Relaxed structures from a DFT study of Cl at the coincidence interface of Rh(111) with TiN(001)

They can include metastable forms and reference structures, such as a clean host or a free molecule. Learned potentials proposed many of the starting structures, and made any amorphous part.

A periodic cell (ClN44Rh95Ti44), relaxed in r2SCAN with the first 38 atoms held:
184
Lattice="-2.6874 9.3093 0 -10.7495 0 0 0.4083 1.3822 21.9983" pbc="T T T"
N -6.881 10.196 18.382
Ti -6.222 1.343 18.542
N -8.317 1.757 18.542
N -1.761 2.547 18.546
Ti -3.831 2.932 18.534
N -5.904 3.469 18.491
Ti -7.936 3.831 18.547
N -10.029 4.297 18.529
N -3.457 5.067 18.523
Ti -5.543 5.539 18.524
N -7.606 6.022 18.494
N -11.761 6.814 18.474
N -5.158 7.612 18.507
Ti -7.256 8.15 18.543
N -9.307 8.539 18.509
Ti -4.852 9.744 18.547
Ti -10.439 2.173 18.62
Ti -1.404 4.754 18.635
Ti -9.648 6.369 18.592
Ti -3.11 7.27 18.577
Ti -11.348 8.917 18.623
N -2.752 9.334 18.558
Rh -2.211 2.111 20.636
Rh -3.568 4.478 20.612
Rh -7.611 6.613 20.608
Rh -4.902 6.829 20.635
Rh -8.946 8.991 20.632
Rh -7.676 2.021 20.659
Rh -6.253 4.283 20.658
Rh -3.489 9.085 20.696
Rh -4.891 2.052 20.825
Rh -9.053 4.38 20.77
Rh -6.227 9.084 20.819
Rh -2.175 6.724 20.885
Rh -10.283 2.064 21.022
Rh -0.878 4.394 21.004
Rh -10.323 6.718 20.964
Rh -11.631 9.037 21.001
Rh -6.701 4.524 0.895
Rh -8.061 6.848 0.933
Rh -8.062 2.206 0.954
Rh -5.357 2.219 0.956
Rh -2.694 2.224 1.021
Rh -9.381 4.547 1.044
Rh -4.027 4.575 0.953
Rh -5.353 6.894 0.974
Rh -9.415 9.174 0.951
Rh -6.7 9.208 0.986
Rh -1.313 4.54 1.15
Rh -10.711 6.885 1.125
Rh -2.666 6.864 1.101
Rh -12.053 9.208 1.149
Rh -4.026 9.193 1.052
Rh -10.711 2.217 1.157
Rh -5.379 3.762 3.124
Rh -6.718 6.08 3.136
Rh -6.711 1.435 3.165
Rh -4.043 1.435 3.164
Rh -1.348 1.431 3.233
Rh -8.036 3.76 3.177
Rh -2.705 3.762 3.211
Rh -9.366 6.089 3.25
Rh -4.051 6.09 3.19
Rh -8.06 8.415 3.178
Rh -5.388 8.415 3.183
Rh -2.676 8.414 3.249
Rh -9.363 1.442 3.282
Rh -10.711 3.766 3.279
Rh -12.069 6.09 3.272
Rh -10.713 8.422 3.276
Rh -4.056 2.981 5.347
Rh -5.399 0.647 5.377
Rh -2.701 0.645 5.363
Rh -10.737 0.659 5.411
Rh -6.735 2.977 5.396
Rh -1.336 2.982 5.385
Rh -8.07 5.303 5.428
Rh -5.401 5.304 5.35
Rh -2.68 5.306 5.365
Rh -6.745 7.623 5.363
Rh -4.033 7.628 5.365
Rh -8.044 0.655 5.488
Rh -9.385 2.989 5.472
Rh -10.726 5.323 5.466
Rh -12.071 7.647 5.45
Rh -9.402 7.638 5.492
Rh -5.398 2.181 7.504
Rh -2.711 2.208 7.507
Rh -1.356 4.525 7.543
Rh -4.042 4.553 7.476
Rh -5.399 6.848 7.511
Rh -2.701 6.843 7.531
Rh -6.754 9.169 7.509
Rh -4.044 9.17 7.515
Rh -10.766 2.202 7.573
Rh -6.743 4.527 7.569
Rh -12.103 9.187 7.625
Rh -8.034 2.217 7.729
Rh -9.391 4.537 7.735
Rh -8.076 6.84 7.671
Rh -10.751 6.872 7.712
Rh -9.404 9.169 7.773
Rh -4.006 1.354 9.676
Rh -2.693 3.743 9.741
Rh -4.062 6.108 9.72
Rh -5.408 8.404 9.674
Rh -9.513 1.388 9.794
Rh -1.367 1.4 9.762
Rh -10.883 3.716 9.77
Rh -1.459 6.043 9.765
Rh -6.707 6.054 9.766
Rh -2.774 8.373 9.776
Cl -5.216 3.472 9.893
Rh -8.003 8.334 9.993
Rh -10.879 8.423 10.044
Rh -6.748 1.323 10.07
Rh -8.201 3.729 10.111
Rh -9.502 6.087 10.105
Ti -1.717 2.642 12.029
Ti -5.104 7.585 11.992
Ti -4.111 0.841 12.11
Ti -8.37 1.766 12.121
Ti -10.069 4.265 12.121
Ti -3.379 5.121 12.091
Ti -7.598 5.975 12.117
Ti -11.772 6.845 12.094
Ti -2.734 9.443 12.074
N -6.26 1.346 12.19
N -7.947 3.856 12.207
N -5.498 5.508 12.232
N -9.665 6.378 12.21
N -7.236 8.088 12.176
Ti -9.326 8.555 12.158
N -11.373 8.923 12.184
N -10.413 2.187 12.331
N -3.789 3.016 12.322
Ti -5.865 3.437 12.284
N -1.353 4.715 12.341
N -3.063 7.244 12.31
N -4.778 9.786 12.28
N -6.86 10.197 14.249
Ti -6.266 1.314 14.297
N -8.334 1.742 14.284
Ti -10.418 2.166 14.343
N -1.727 2.586 14.316
Ti -3.769 2.988 14.304
N -5.881 3.434 14.297
Ti -7.987 3.863 14.313
N -10.042 4.286 14.297
Ti -1.36 4.726 14.328
N -3.435 5.127 14.305
Ti -5.51 5.569 14.296
N -7.597 5.974 14.265
Ti -9.678 6.391 14.305
N -11.749 6.826 14.282
Ti -3.078 7.259 14.299
N -5.15 7.66 14.265
Ti -7.229 8.085 14.286
N -9.312 8.515 14.262
Ti -11.397 8.925 14.321
N -2.707 9.36 14.291
Ti -4.768 9.762 14.296
N -6.264 1.324 16.42
Ti -8.342 1.733 16.419
Ti -1.734 2.582 16.449
N -3.809 3.005 16.441
Ti -5.893 3.452 16.364
N -7.972 3.864 16.436
Ti -10.045 4.279 16.443
Ti -3.436 5.11 16.437
N -5.523 5.55 16.431
Ti -7.607 6.009 16.394
N -9.677 6.404 16.436
Ti -11.754 6.822 16.439
Ti -5.154 7.638 16.406
N -7.233 8.09 16.417
Ti -9.316 8.528 16.382
Ti -2.717 9.356 16.439
N -4.789 9.767 16.442
Ti -6.861 10.185 16.36
N -10.411 2.16 16.485
N -1.367 4.694 16.484
N -3.08 7.234 16.46
N -11.391 8.941 16.455

A periodic cell (ClN44Rh95Ti44), relaxed in r2SCAN with the first 38 atoms held:
184
Lattice="-2.6874 9.3093 0 -10.7495 0 0 0.4083 1.3822 21.9983" pbc="T T T"
N -6.881 10.196 18.382
Ti -6.222 1.343 18.542
N -8.317 1.757 18.542
N -1.761 2.547 18.546
Ti -3.831 2.932 18.534
N -5.904 3.469 18.491
Ti -7.936 3.831 18.547
N -10.029 4.297 18.529
N -3.457 5.067 18.523
Ti -5.543 5.539 18.524
N -7.606 6.022 18.494
N -11.761 6.814 18.474
N -5.158 7.612 18.507
Ti -7.256 8.15 18.543
N -9.307 8.539 18.509
Ti -4.852 9.744 18.547
Ti -10.439 2.173 18.62
Ti -1.404 4.754 18.635
Ti -9.648 6.369 18.592
Ti -3.11 7.27 18.577
Ti -11.348 8.917 18.623
N -2.752 9.334 18.558
Rh -2.211 2.111 20.636
Rh -3.568 4.478 20.612
Rh -7.611 6.613 20.608
Rh -4.902 6.829 20.635
Rh -8.946 8.991 20.632
Rh -7.676 2.021 20.659
Rh -6.253 4.283 20.658
Rh -3.489 9.085 20.696
Rh -4.891 2.052 20.825
Rh -9.053 4.38 20.77
Rh -6.227 9.084 20.819
Rh -2.175 6.724 20.885
Rh -10.283 2.064 21.022
Rh -0.878 4.394 21.004
Rh -10.323 6.718 20.964
Rh -11.631 9.037 21.001
Rh -6.695 4.519 0.892
Rh -8.052 6.839 0.936
Rh -9.41 9.17 0.949
Rh -8.055 2.204 0.953
Rh -5.351 2.215 0.958
Rh -2.69 2.22 1.017
Rh -9.369 4.538 1.047
Rh -4.021 4.57 0.956
Rh -5.346 6.888 0.971
Rh -6.695 9.204 0.984
Rh -10.705 6.88 1.122
Rh -2.661 6.858 1.099
Rh -12.045 9.206 1.143
Rh -4.02 9.189 1.051
Rh -10.702 2.216 1.154
Rh -1.305 4.533 1.151
Rh -5.367 3.755 3.126
Rh -6.708 6.076 3.148
Rh -6.699 1.426 3.164
Rh -4.036 1.427 3.161
Rh -1.338 1.424 3.225
Rh -8.021 3.752 3.194
Rh -2.698 3.754 3.211
Rh -9.362 6.084 3.24
Rh -4.037 6.08 3.188
Rh -8.052 8.403 3.165
Rh -5.377 8.408 3.178
Rh -2.665 8.406 3.244
Rh -9.352 1.433 3.277
Rh -10.704 3.759 3.279
Rh -12.058 6.085 3.268
Rh -10.701 8.415 3.273
Rh -2.688 0.636 5.348
Rh -5.384 5.283 5.345
Rh -10.719 0.649 5.402
Rh -5.387 0.642 5.384
Rh -6.721 2.961 5.399
Rh -4.044 2.965 5.356
Rh -1.317 2.973 5.374
Rh -8.053 5.298 5.439
Rh -2.67 5.294 5.37
Rh -12.058 7.638 5.442
Rh -6.732 7.619 5.356
Rh -4.017 7.617 5.361
Rh -8.03 0.646 5.483
Rh -9.365 2.984 5.461
Rh -10.712 5.315 5.464
Rh -9.386 7.628 5.492
Rh -2.67 2.203 7.473
Rh -4.03 4.505 7.504
Rh -1.339 4.512 7.543
Rh -5.382 6.833 7.471
Rh -2.68 6.83 7.526
Rh -6.727 9.16 7.486
Rh -4.028 9.167 7.515
Rh -10.734 2.197 7.555
Rh -5.382 2.188 7.555
Rh -6.72 4.496 7.58
Rh -12.086 9.173 7.618
Rh -8.018 2.196 7.733
Rh -9.374 4.532 7.718
Rh -8.059 6.835 7.673
Rh -10.734 6.867 7.707
Rh -9.371 9.175 7.763
Rh -5.355 8.299 9.648
Rh -5.353 3.758 9.722
Rh -2.686 3.757 9.737
Rh -4.061 6.053 9.688
Rh -9.483 1.388 9.792
Rh -1.293 1.4 9.757
Rh -10.828 3.708 9.756
Rh -6.671 6.007 9.77
Rh -1.436 6.015 9.774
Rh -2.724 8.359 9.777
Cl -3.769 1.159 9.898
Rh -8.019 8.267 9.997
Rh -10.849 8.396 10.025
Rh -6.738 1.385 10.07
Rh -8.097 3.721 10.094
Rh -9.487 6.06 10.094
Ti -3.433 5.098 11.979
Ti -5.109 7.598 12.029
Ti -8.375 1.758 12.117
Ti -1.702 2.65 12.102
Ti -5.881 3.433 12.101
Ti -10.063 4.278 12.106
Ti -7.605 6 12.11
Ti -11.801 6.849 12.092
Ti -2.747 9.453 12.078
N -6.248 1.334 12.178
N -7.967 3.869 12.209
N -9.676 6.382 12.203
N -7.249 8.112 12.172
Ti -9.336 8.558 12.162
N -11.383 8.927 12.191
Ti -4.146 0.882 12.301
N -10.414 2.195 12.326
N -3.802 2.997 12.269
N -1.372 4.72 12.339
N -5.508 5.543 12.297
N -3.085 7.242 12.301
N -4.793 9.796 12.299
N -4.177 0.9 14.29
Ti -6.287 1.339 14.3
N -8.34 1.747 14.278
Ti -10.413 2.182 14.343
N -1.735 2.597 14.312
Ti -3.8 3.046 14.304
N -5.893 3.44 14.271
Ti -7.975 3.869 14.311
N -10.048 4.291 14.293
Ti -1.373 4.734 14.316
N -3.445 5.128 14.308
Ti -5.522 5.554 14.292
N -7.607 5.978 14.266
Ti -9.689 6.388 14.304
N -11.758 6.829 14.279
Ti -3.087 7.245 14.3
N -5.159 7.666 14.274
Ti -7.237 8.072 14.294
N -9.32 8.518 14.267
Ti -11.405 8.924 14.317
N -2.712 9.361 14.292
Ti -4.762 9.76 14.307
Ti -6.87 10.194 16.34
N -6.27 1.332 16.421
Ti -8.343 1.739 16.415
Ti -1.736 2.587 16.439
N -3.816 3.012 16.436
Ti -5.898 3.459 16.389
N -7.974 3.866 16.433
Ti -10.049 4.281 16.443
Ti -3.441 5.112 16.447
N -5.525 5.549 16.437
Ti -7.612 6.007 16.395
N -9.681 6.406 16.436
Ti -11.758 6.823 16.439
Ti -5.156 7.637 16.411
N -7.239 8.089 16.423
Ti -9.321 8.528 16.385
Ti -2.718 9.358 16.438
N -4.788 9.77 16.447
N -10.413 2.164 16.485
N -1.372 4.697 16.481
N -3.084 7.234 16.46
N -11.395 8.942 16.453

A periodic cell (ClN44Rh95Ti44), relaxed in r2SCAN with the first 38 atoms held:
184
Lattice="-2.6874 9.3093 0 -10.7495 0 0 0.4083 1.3822 21.9983" pbc="T T T"
N -6.881 10.196 18.382
Ti -6.222 1.343 18.542
N -8.317 1.757 18.542
N -1.761 2.547 18.546
Ti -3.831 2.932 18.534
N -5.904 3.469 18.491
Ti -7.936 3.831 18.547
N -10.029 4.297 18.529
N -3.457 5.067 18.523
Ti -5.543 5.539 18.524
N -7.606 6.022 18.494
N -11.761 6.814 18.474
N -5.158 7.612 18.507
Ti -7.256 8.15 18.543
N -9.307 8.539 18.509
Ti -4.852 9.744 18.547
Ti -10.439 2.173 18.62
Ti -1.404 4.754 18.635
Ti -9.648 6.369 18.592
Ti -3.11 7.27 18.577
Ti -11.348 8.917 18.623
N -2.752 9.334 18.558
Rh -2.211 2.111 20.636
Rh -3.568 4.478 20.612
Rh -7.611 6.613 20.608
Rh -4.902 6.829 20.635
Rh -8.946 8.991 20.632
Rh -7.676 2.021 20.659
Rh -6.253 4.283 20.658
Rh -3.489 9.085 20.696
Rh -4.891 2.052 20.825
Rh -9.053 4.38 20.77
Rh -6.227 9.084 20.819
Rh -2.175 6.724 20.885
Rh -10.283 2.064 21.022
Rh -0.878 4.394 21.004
Rh -10.323 6.718 20.964
Rh -11.631 9.037 21.001
Rh -6.677 4.547 0.898
Rh -8.034 6.872 0.944
Rh -8.036 2.232 0.955
Rh -5.333 2.242 0.955
Rh -2.677 2.244 1.022
Rh -9.353 4.568 1.04
Rh -4.006 4.596 0.956
Rh -5.33 6.918 0.972
Rh -9.388 9.2 0.957
Rh -6.681 9.23 0.987
Rh -10.687 2.238 1.149
Rh -1.292 4.558 1.147
Rh -10.686 6.908 1.11
Rh -2.648 6.885 1.099
Rh -12.025 9.234 1.135
Rh -4.01 9.217 1.054
Rh -5.346 3.793 3.13
Rh -6.684 6.111 3.148
Rh -6.673 1.471 3.176
Rh -4.015 1.467 3.166
Rh -1.316 1.471 3.231
Rh -7.999 3.798 3.187
Rh -2.676 3.797 3.209
Rh -9.335 6.123 3.232
Rh -4.019 6.121 3.187
Rh -8.031 8.44 3.192
Rh -5.356 8.447 3.186
Rh -2.641 8.447 3.236
Rh -9.326 1.477 3.265
Rh -10.676 3.805 3.268
Rh -12.033 6.125 3.259
Rh -10.679 8.456 3.258
Rh -4.006 7.676 5.348
Rh -10.691 0.703 5.386
Rh -5.357 0.7 5.408
Rh -2.672 0.696 5.358
Rh -9.336 3.036 5.446
Rh -6.687 3.023 5.421
Rh -4.02 3.023 5.359
Rh -1.297 3.026 5.366
Rh -2.642 5.346 5.356
Rh -8.019 5.351 5.446
Rh -5.361 5.351 5.362
Rh -12.025 7.69 5.422
Rh -6.705 7.682 5.384
Rh -7.993 0.704 5.463
Rh -10.683 5.367 5.455
Rh -9.346 7.686 5.473
Rh -10.704 2.258 7.53
Rh -2.642 2.258 7.493
Rh -3.982 4.594 7.499
Rh -1.297 4.567 7.532
Rh -5.348 6.926 7.505
Rh -2.671 6.909 7.468
Rh -3.995 9.235 7.491
Rh -5.341 2.249 7.579
Rh -6.682 4.57 7.61
Rh -12.038 9.242 7.582
Rh -6.697 9.244 7.553
Rh -7.984 2.266 7.711
Rh -9.35 4.604 7.717
Rh -10.683 6.936 7.652
Rh -8.022 6.906 7.686
Rh -9.348 9.228 7.786
Rh -3.92 1.507 9.716
Rh -1.278 1.471 9.71
Rh -5.27 3.807 9.73
Rh -2.644 3.776 9.724
Rh -4.04 6.112 9.725
Rh -5.313 8.463 9.69
Rh -2.684 8.514 9.713
Rh -9.42 1.496 9.772
Rh -10.742 3.753 9.756
Rh -6.606 6.121 9.781
Cl -1.637 6.302 9.929
Rh -7.916 8.438 10.023
Rh -10.728 8.577 10.013
Rh -6.596 1.479 10.084
Rh -8.01 3.801 10.086
Rh -9.364 6.147 10.078
Ti -1.74 2.606 11.993
Ti -5.119 7.568 12.035
Ti -2.752 9.418 12.046
Ti -4.14 0.84 12.079
Ti -8.375 1.729 12.106
Ti -5.891 3.406 12.11
Ti -10.08 4.259 12.109
Ti -7.596 5.95 12.126
N -6.279 1.315 12.193
N -7.985 3.836 12.209
Ti -3.484 5.051 12.162
N -9.703 6.36 12.182
N -7.257 8.073 12.171
Ti -9.335 8.489 12.17
N -11.392 8.893 12.183
N -10.433 2.161 12.323
N -3.818 2.979 12.311
N -1.391 4.699 12.327
N -5.532 5.508 12.3
Ti -11.805 6.808 12.272
N -3.088 7.208 12.322
N -4.791 9.766 12.297
N -6.876 10.181 14.247
Ti -6.277 1.315 14.295
N -8.348 1.726 14.276
Ti -10.427 2.152 14.331
N -1.745 2.571 14.315
Ti -3.811 2.968 14.306
N -5.904 3.414 14.273
Ti -7.989 3.835 14.315
N -10.057 4.266 14.294
Ti -1.376 4.662 14.326
N -3.459 5.101 14.311
Ti -5.542 5.531 14.313
N -7.616 5.96 14.267
Ti -9.679 6.367 14.308
N -11.767 6.805 14.305
Ti -3.109 7.253 14.315
N -5.17 7.648 14.273
Ti -7.238 8.085 14.289
N -9.326 8.497 14.266
Ti -11.407 8.934 14.318
N -2.721 9.344 14.293
Ti -4.782 9.761 14.292
N -6.271 1.319 16.416
Ti -8.349 1.73 16.417
N -3.82 2.994 16.441
Ti -5.903 3.443 16.39
N -7.978 3.854 16.435
Ti -10.052 4.269 16.443
Ti -3.446 5.097 16.431
N -5.533 5.539 16.441
Ti -7.618 5.995 16.393
N -9.683 6.394 16.44
Ti -11.761 6.811 16.415
Ti -5.162 7.633 16.408
N -7.243 8.084 16.417
Ti -9.324 8.52 16.382
Ti -2.722 9.351 16.445
N -4.796 9.761 16.444
Ti -6.873 10.183 16.365
N -10.418 2.152 16.485
Ti -1.74 2.568 16.451
N -1.376 4.683 16.482
N -3.091 7.226 16.466
N -11.399 8.935 16.457

A periodic cell (ClN44Rh95Ti44), relaxed in r2SCAN with the first 38 atoms held:
184
Lattice="-2.6874 9.3093 0 -10.7495 0 0 0.4083 1.3822 21.9983" pbc="T T T"
N -6.881 10.196 18.382
Ti -6.222 1.343 18.542
N -8.317 1.757 18.542
N -1.761 2.547 18.546
Ti -3.831 2.932 18.534
N -5.904 3.469 18.491
Ti -7.936 3.831 18.547
N -10.029 4.297 18.529
N -3.457 5.067 18.523
Ti -5.543 5.539 18.524
N -7.606 6.022 18.494
N -11.761 6.814 18.474
N -5.158 7.612 18.507
Ti -7.256 8.15 18.543
N -9.307 8.539 18.509
Ti -4.852 9.744 18.547
Ti -10.439 2.173 18.62
Ti -1.404 4.754 18.635
Ti -9.648 6.369 18.592
Ti -3.11 7.27 18.577
Ti -11.348 8.917 18.623
N -2.752 9.334 18.558
Rh -2.211 2.111 20.636
Rh -3.568 4.478 20.612
Rh -7.611 6.613 20.608
Rh -4.902 6.829 20.635
Rh -8.946 8.991 20.632
Rh -7.676 2.021 20.659
Rh -6.253 4.283 20.658
Rh -3.489 9.085 20.696
Rh -4.891 2.052 20.825
Rh -9.053 4.38 20.77
Rh -6.227 9.084 20.819
Rh -2.175 6.724 20.885
Rh -10.283 2.064 21.022
Rh -0.878 4.394 21.004
Rh -10.323 6.718 20.964
Rh -11.631 9.037 21.001
Rh -6.712 4.53 0.895
Rh -8.071 6.855 0.932
Rh -9.428 9.185 0.947
Rh -8.071 2.213 0.955
Rh -5.368 2.225 0.959
Rh -2.706 2.231 1.019
Rh -9.389 4.551 1.046
Rh -4.037 4.582 0.955
Rh -5.361 6.9 0.973
Rh -6.711 9.216 0.987
Rh -10.726 6.896 1.123
Rh -2.678 6.873 1.098
Rh -4.034 9.202 1.052
Rh -10.721 2.222 1.16
Rh -1.324 4.545 1.15
Rh -12.062 9.216 1.151
Rh -5.394 3.773 3.126
Rh -6.736 6.092 3.135
Rh -6.726 1.45 3.177
Rh -4.061 1.445 3.167
Rh -1.365 1.445 3.234
Rh -8.053 3.773 3.181
Rh -2.723 3.774 3.215
Rh -9.39 6.1 3.234
Rh -4.066 6.101 3.187
Rh -8.078 8.423 3.162
Rh -5.408 8.428 3.18
Rh -2.694 8.425 3.249
Rh -9.381 1.452 3.282
Rh -10.729 3.778 3.28
Rh -12.085 6.1 3.269
Rh -10.724 8.43 3.287
Rh -5.42 5.326 5.341
Rh -5.421 0.658 5.383
Rh -2.723 0.661 5.361
Rh -0.008 0.674 5.415
Rh -6.754 2.99 5.398
Rh -4.078 2.992 5.36
Rh -1.36 2.999 5.387
Rh -8.091 5.324 5.42
Rh -2.707 5.322 5.372
Rh -4.051 7.645 5.357
Rh -6.769 7.651 5.363
Rh -8.069 0.671 5.488
Rh -9.406 3.002 5.469
Rh -10.753 5.339 5.47
Rh -12.096 7.664 5.451
Rh -9.429 7.652 5.478
Rh -5.433 2.2 7.543
Rh -2.73 2.216 7.5
Rh -6.761 4.519 7.525
Rh -1.392 4.543 7.549
Rh -4.088 4.562 7.499
Rh -5.417 6.912 7.481
Rh -2.732 6.863 7.53
Rh -6.78 9.194 7.539
Rh -4.069 9.193 7.517
Rh -10.791 2.226 7.57
Rh -8.116 6.88 7.629
Rh -12.128 9.203 7.634
Rh -8.071 2.22 7.734
Rh -9.417 4.567 7.721
Rh -10.779 6.886 7.739
Rh -9.433 9.186 7.774
Rh -4.071 1.46 9.684
Rh -5.366 3.702 9.732
Rh -2.752 3.751 9.728
Rh -4.12 6.103 9.714
Rh -5.423 8.484 9.707
Rh -9.543 1.419 9.8
Rh -1.409 1.433 9.761
Rh -10.906 3.732 9.754
Cl -6.654 5.758 9.834
Rh -1.544 6.057 9.776
Rh -2.817 8.401 9.766
Rh -8.042 8.382 9.953
Rh -6.737 1.397 10.066
Rh -8.217 3.683 10.104
Rh -9.628 6.106 10.13
Rh -10.912 8.454 10.06
Ti -4.11 0.813 12.044
Ti -1.714 2.638 12.034
Ti -3.41 5.1 11.984
Ti -8.36 1.76 12.124
Ti -10.054 4.26 12.118
Ti -11.783 6.829 12.108
Ti -5.054 7.619 12.094
N -7.209 8.037 12.127
Ti -9.313 8.526 12.143
Ti -2.713 9.444 12.067
N -6.249 1.32 12.184
Ti -5.836 3.395 12.153
N -7.941 3.863 12.211
Ti -7.557 5.97 12.215
N -9.648 6.367 12.212
N -11.364 8.913 12.185
N -10.404 2.186 12.326
N -3.785 3.003 12.305
N -1.359 4.703 12.343
N -5.479 5.534 12.333
N -3.044 7.234 12.319
N -4.759 9.779 12.287
N -6.853 10.189 14.239
Ti -6.253 1.314 14.294
N -8.325 1.736 14.277
Ti -10.409 2.163 14.342
N -1.723 2.582 14.313
Ti -3.781 2.987 14.291
N -5.874 3.419 14.279
Ti -7.967 3.848 14.313
N -10.036 4.28 14.297
Ti -1.367 4.712 14.321
N -3.426 5.114 14.323
Ti -5.476 5.527 14.309
N -7.589 5.966 14.273
Ti -9.683 6.384 14.292
N -11.742 6.817 14.285
Ti -3.064 7.251 14.313
N -5.139 7.66 14.276
Ti -7.218 8.085 14.278
N -9.301 8.504 14.255
Ti -11.386 8.924 14.317
N -2.699 9.357 14.292
Ti -4.763 9.775 14.292
N -6.258 1.321 16.416
Ti -8.337 1.733 16.414
Ti -1.733 2.579 16.447
N -3.808 3 16.438
Ti -5.889 3.442 16.386
N -7.966 3.858 16.436
Ti -10.042 4.271 16.444
N -5.517 5.544 16.443
Ti -7.602 6.004 16.378
N -9.674 6.401 16.432
Ti -11.75 6.818 16.439
Ti -5.15 7.639 16.4
N -7.231 8.089 16.415
Ti -9.311 8.528 16.38
Ti -2.71 9.356 16.439
N -4.785 9.766 16.441
Ti -6.86 10.18 16.36
N -10.408 2.159 16.485
N -1.365 4.69 16.483
Ti -3.432 5.105 16.453
N -3.075 7.23 16.465
N -11.386 8.937 16.452

A periodic cell (ClN44Rh95Ti44), relaxed in r2SCAN with the first 38 atoms held:
184
Lattice="-2.6874 9.3093 0 -10.7495 0 0 0.4083 1.3822 21.9983" pbc="T T T"
N -6.881 10.196 18.382
Ti -6.222 1.343 18.542
N -8.317 1.757 18.542
N -1.761 2.547 18.546
Ti -3.831 2.932 18.534
N -5.904 3.469 18.491
Ti -7.936 3.831 18.547
N -10.029 4.297 18.529
N -3.457 5.067 18.523
Ti -5.543 5.539 18.524
N -7.606 6.022 18.494
N -11.761 6.814 18.474
N -5.158 7.612 18.507
Ti -7.256 8.15 18.543
N -9.307 8.539 18.509
Ti -4.852 9.744 18.547
Ti -10.439 2.173 18.62
Ti -1.404 4.754 18.635
Ti -9.648 6.369 18.592
Ti -3.11 7.27 18.577
Ti -11.348 8.917 18.623
N -2.752 9.334 18.558
Rh -2.211 2.111 20.636
Rh -3.568 4.478 20.612
Rh -7.611 6.613 20.608
Rh -4.902 6.829 20.635
Rh -8.946 8.991 20.632
Rh -7.676 2.021 20.659
Rh -6.253 4.283 20.658
Rh -3.489 9.085 20.696
Rh -4.891 2.052 20.825
Rh -9.053 4.38 20.77
Rh -6.227 9.084 20.819
Rh -2.175 6.724 20.885
Rh -10.283 2.064 21.022
Rh -0.878 4.394 21.004
Rh -10.323 6.718 20.964
Rh -11.631 9.037 21.001
Rh -6.685 4.511 0.898
Rh -8.044 6.837 0.933
Rh -9.399 9.168 0.949
Rh -8.042 2.196 0.957
Rh -5.342 2.212 0.955
Rh -2.681 2.214 1.018
Rh -9.362 4.535 1.042
Rh -4.014 4.564 0.954
Rh -5.338 6.884 0.969
Rh -6.686 9.2 0.983
Rh -4.013 9.183 1.048
Rh -1.298 4.529 1.147
Rh -10.695 6.878 1.115
Rh -2.653 6.853 1.097
Rh -12.034 9.204 1.14
Rh -10.693 2.209 1.153
Rh -5.354 3.749 3.136
Rh -6.695 6.064 3.135
Rh -6.68 1.416 3.177
Rh -4.019 1.417 3.16
Rh -1.328 1.415 3.227
Rh -8.013 3.745 3.183
Rh -2.679 3.744 3.208
Rh -9.346 6.076 3.236
Rh -4.025 6.075 3.184
Rh -8.035 8.392 3.167
Rh -5.367 8.4 3.178
Rh -2.652 8.398 3.235
Rh -9.343 1.427 3.278
Rh -10.688 3.752 3.272
Rh -12.042 6.076 3.262
Rh -10.687 8.407 3.263
Rh -4.021 2.946 5.348
Rh -5.369 5.277 5.338
Rh -4.001 7.607 5.349
Rh -10.699 0.64 5.389
Rh -5.368 0.623 5.382
Rh -2.673 0.621 5.362
Rh -6.699 2.951 5.406
Rh -1.303 2.961 5.379
Rh -8.033 5.288 5.436
Rh -2.651 5.283 5.361
Rh -12.037 7.627 5.428
Rh -6.713 7.615 5.365
Rh -8.006 0.64 5.47
Rh -9.349 2.974 5.458
Rh -10.694 5.304 5.457
Rh -9.364 7.617 5.48
Rh -5.358 2.155 7.548
Rh -2.656 2.157 7.508
Rh -4.003 4.49 7.466
Rh -1.312 4.498 7.535
Rh -5.364 6.824 7.461
Rh -2.661 6.822 7.516
Rh -6.701 9.165 7.542
Rh -3.989 9.162 7.491
Rh -10.719 2.179 7.557
Rh -6.696 4.479 7.572
Rh -12.052 9.171 7.586
Rh -7.998 2.187 7.722
Rh -9.352 4.526 7.708
Rh -8.024 6.836 7.679
Rh -10.712 6.854 7.69
Rh -9.35 9.153 7.758
Rh -3.992 5.933 9.643
Rh -3.977 1.424 9.698
Rh -5.303 3.687 9.717
Rh -2.664 3.706 9.714
Rh -2.641 8.371 9.747
Rh -9.44 1.378 9.773
Rh -1.304 1.417 9.752
Rh -10.801 3.685 9.761
Rh -6.687 5.946 9.755
Rh -12.122 6.008 9.777
Cl -5.091 8.003 9.94
Rh -7.986 8.342 10.001
Rh -10.804 8.395 9.979
Rh -6.654 1.369 10.071
Rh -8.073 3.698 10.083
Rh -9.441 6.046 10.084
Ti -1.739 2.641 12.007
Ti -3.441 5.1 11.996
Ti -4.165 0.887 12.097
Ti -8.378 1.763 12.109
Ti -5.893 3.467 12.096
Ti -10.082 4.284 12.097
Ti -7.61 6.012 12.128
Ti -11.826 6.874 12.099
Ti -9.339 8.542 12.142
Ti -2.743 9.46 12.106
N -6.278 1.351 12.186
N -7.979 3.873 12.206
N -9.685 6.389 12.199
N -7.233 8.105 12.162
N -11.393 8.939 12.193
N -10.428 2.201 12.333
N -3.816 3.03 12.31
N -1.392 4.719 12.333
N -5.52 5.565 12.294
N -3.105 7.257 12.313
Ti -5.129 7.634 12.332
N -4.794 9.793 12.268
N -4.189 0.908 14.249
Ti -6.278 1.35 14.291
N -8.346 1.753 14.277
Ti -10.42 2.189 14.338
N -1.744 2.601 14.312
Ti -3.809 3.019 14.292
N -5.903 3.441 14.27
Ti -7.989 3.868 14.312
N -10.058 4.296 14.29
Ti -1.385 4.721 14.31
N -3.453 5.134 14.317
Ti -5.528 5.527 14.318
N -7.616 5.985 14.271
Ti -9.701 6.387 14.299
N -11.761 6.83 14.279
Ti -3.066 7.243 14.327
N -5.163 7.675 14.326
Ti -7.269 8.105 14.299
N -9.327 8.525 14.258
Ti -11.401 8.94 14.315
N -2.719 9.373 14.298
Ti -4.78 9.829 14.309
N -6.27 1.332 16.415
Ti -8.348 1.74 16.417
Ti -1.74 2.589 16.45
N -3.82 3.011 16.439
Ti -5.904 3.458 16.39
N -7.978 3.867 16.434
Ti -10.051 4.285 16.444
N -5.53 5.547 16.444
Ti -7.619 6.008 16.395
N -9.685 6.407 16.435
Ti -11.76 6.826 16.436
Ti -5.162 7.647 16.377
N -7.247 8.098 16.424
Ti -9.322 8.531 16.382
Ti -2.718 9.365 16.437
N -4.795 9.779 16.444
Ti -6.875 10.2 16.363
N -10.417 2.167 16.486
N -1.375 4.697 16.481
Ti -3.442 5.106 16.451
N -3.083 7.237 16.47
N -11.397 8.946 16.456
